Relaxed structures: P3121 GeO2(10-11) on F-43m AlSb(110)

3 cells of GeO2(10-11) on 4 of AlSb(110), with [2-1-1-3] along [1-1-2]; the film is strained by +2.2% and +0.5% in the plane and −0.5% along its normal. The learned potential PET-MAD placed the film on the substrate, for up to three pairs of terminations. DFT then relaxed up to 6 Å on each side of the interface, with the rest of the substrate held and the rest of the film rigid, and the same atoms of each slab alone.

The strained slab of P3121 GeO2(10-11) alone (54 Ge and 108 O atoms), relaxed in r2SCAN+rVV10:
162
Lattice="4.3594 6.1652 0 -13.0783 6.1652 0 0 0 33.6" pbc="T T F"
O -1.718 5.024 7.107
O -5.635 10.339 7.358
O -11.337 6.486 7.457
O 1.982 3.357 7.751
O -0.999 7.845 7.804
O -8.115 6.224 7.889
Ge -7.178 10.827 8.221
Ge -1.5 6.172 8.252
O -7.821 9.077 8.283
O -5.054 4.485 8.389
O 1.907 6.246 8.356
Ge -11.589 7.914 8.358
Ge -9.016 4.917 8.614
O -8.825 11.371 8.601
Ge 2.628 4.644 8.72
Ge -4.599 2.835 8.801
O -5.613 7.278 8.824
Ge -7.368 7.511 8.804
O -2.846 2.816 8.888
O -0.162 2.089 8.964
Ge -1.76 1.497 9.059
Ge -4.578 5.953 9.155
O -2.983 6.525 9.317
O -7.92 3.983 9.664
O -10.485 5.063 9.661
O -0.451 5.89 9.719
O -10.623 7.939 9.839
O -7.885 6.988 10.424
O -5.084 2.639 10.492
O 2.303 4.509 10.466
O -1.767 1.203 11.047
O -4.675 5.461 11.106
O -7.6 9.583 11.211
Ge -1.035 5.628 11.311
Ge -3.966 9.873 11.338
O -1.791 4.032 11.533
Ge -11.189 7.744 11.457
O -4.564 8.222 11.551
Ge -5.243 3.808 11.733
Ge 2.029 5.693 11.681
O -11.974 6.219 11.775
Ge -8.147 8.032 11.78
O 0.652 2.738 11.914
Ge -1.053 2.565 12.101
O -9.435 4.778 12.135
O -2.144 6.743 12.079
Ge -3.867 6.759 12.146
Ge -6.826 10.86 12.097
O -6.869 3.983 12.289
O 0.414 5.864 12.292
O -9.777 8.073 12.426
O -4.277 3.256 13.065
O 2.989 5.311 13.065
O -7.183 7.366 13.065
O -1.415 2.19 13.766
O -4.321 6.3 13.766
O -7.227 10.41 13.766
O -1.09 4.85 14.541
O -11.262 6.905 14.541
O -3.996 8.96 14.541
Ge -4.748 3.057 14.738
Ge 2.518 5.112 14.738
Ge -7.654 7.167 14.738
O 1.814 3.527 14.974
O -8.358 5.582 14.974
O -1.092 7.637 14.974
Ge -1.641 3.283 15.105
Ge -4.547 7.394 15.105
Ge -7.453 11.504 15.105
O -5.916 4.243 15.261
O 1.35 6.298 15.261
O -8.822 8.353 15.261
Ge -7.644 4.079 15.489
Ge -0.378 6.134 15.489
Ge -10.55 8.189 15.489
O -3.296 3.33 15.67
O -6.202 7.44 15.67
O -9.109 11.55 15.67
O -0.713 2.694 16.453
O -3.619 6.804 16.453
O -6.525 10.914 16.453
O -0.757 5.737 17.154
O -10.929 7.793 17.154
O -3.663 9.848 17.154
O 2.474 4.287 17.928
O -7.698 6.342 17.928
O -0.432 8.398 17.928
Ge -1.183 2.495 18.126
Ge -4.09 6.605 18.126
Ge -6.996 10.715 18.126
O -1.887 0.91 18.362
O -4.793 5.02 18.362
O -7.7 9.13 18.362
Ge 1.923 2.721 18.492
Ge -8.248 4.776 18.492
Ge -0.983 6.831 18.492
O -2.352 3.68 18.648
O -5.258 7.79 18.648
O -8.164 11.901 18.648
Ge -4.079 3.517 18.877
Ge 3.186 5.572 18.877
Ge -6.986 7.627 18.877
O 0.268 2.768 19.058
O -9.904 4.823 19.058
O -2.638 6.878 19.058
O -7.321 4.186 19.84
O -0.055 6.241 19.84
O -10.227 8.296 19.84
O -4.459 3.12 20.541
O 2.807 5.175 20.541
O -7.365 7.23 20.541
O -1.227 1.67 21.316
O -4.134 5.78 21.316
O -7.04 9.89 21.316
Ge -7.808 3.912 21.48
Ge -0.542 5.967 21.48
Ge -10.714 8.022 21.48
O -1.146 4.361 21.626
O -11.318 6.416 21.626
O -4.052 8.471 21.626
Ge -4.554 4.2 21.89
Ge 2.712 6.255 21.89
Ge -7.46 8.31 21.89
O 1.249 3.024 22.106
O -8.923 5.079 22.106
O -1.657 7.134 22.106
Ge -0.5 2.904 22.342
Ge -3.407 7.014 22.342
Ge -6.313 11.124 22.342
O -6.302 4.194 22.526
O 0.964 6.249 22.526
O -9.208 8.304 22.526
O -3.515 3.604 23.116
O 3.751 5.659 23.116
O -6.421 7.714 23.116
O -0.923 2.425 23.939
O -3.829 6.535 23.939
O -6.736 10.646 23.939
O -0.604 5.035 24.402
O -10.776 7.09 24.402
O -3.511 9.145 24.402
Ge -6.752 4.258 24.478
Ge 0.514 6.313 24.478
Ge -9.658 8.368 24.478
O -7.485 5.779 24.738
O -0.219 7.834 24.738
O -10.392 9.889 24.738
Ge -3.856 3.266 24.821
Ge 3.41 5.321 24.821
Ge -6.762 7.376 24.821
O -5.229 4.252 25.276
O 2.037 6.307 25.276
O -8.135 8.362 25.276
Ge -0.808 3.499 25.404
Ge -10.98 5.554 25.404
Ge -3.714 7.609 25.404
O -2.533 3.561 25.847
O -5.44 7.671 25.847
O -8.346 11.782 25.847
O 0.326 3.206 26.558
O -9.846 5.261 26.558
O -2.58 7.316 26.558
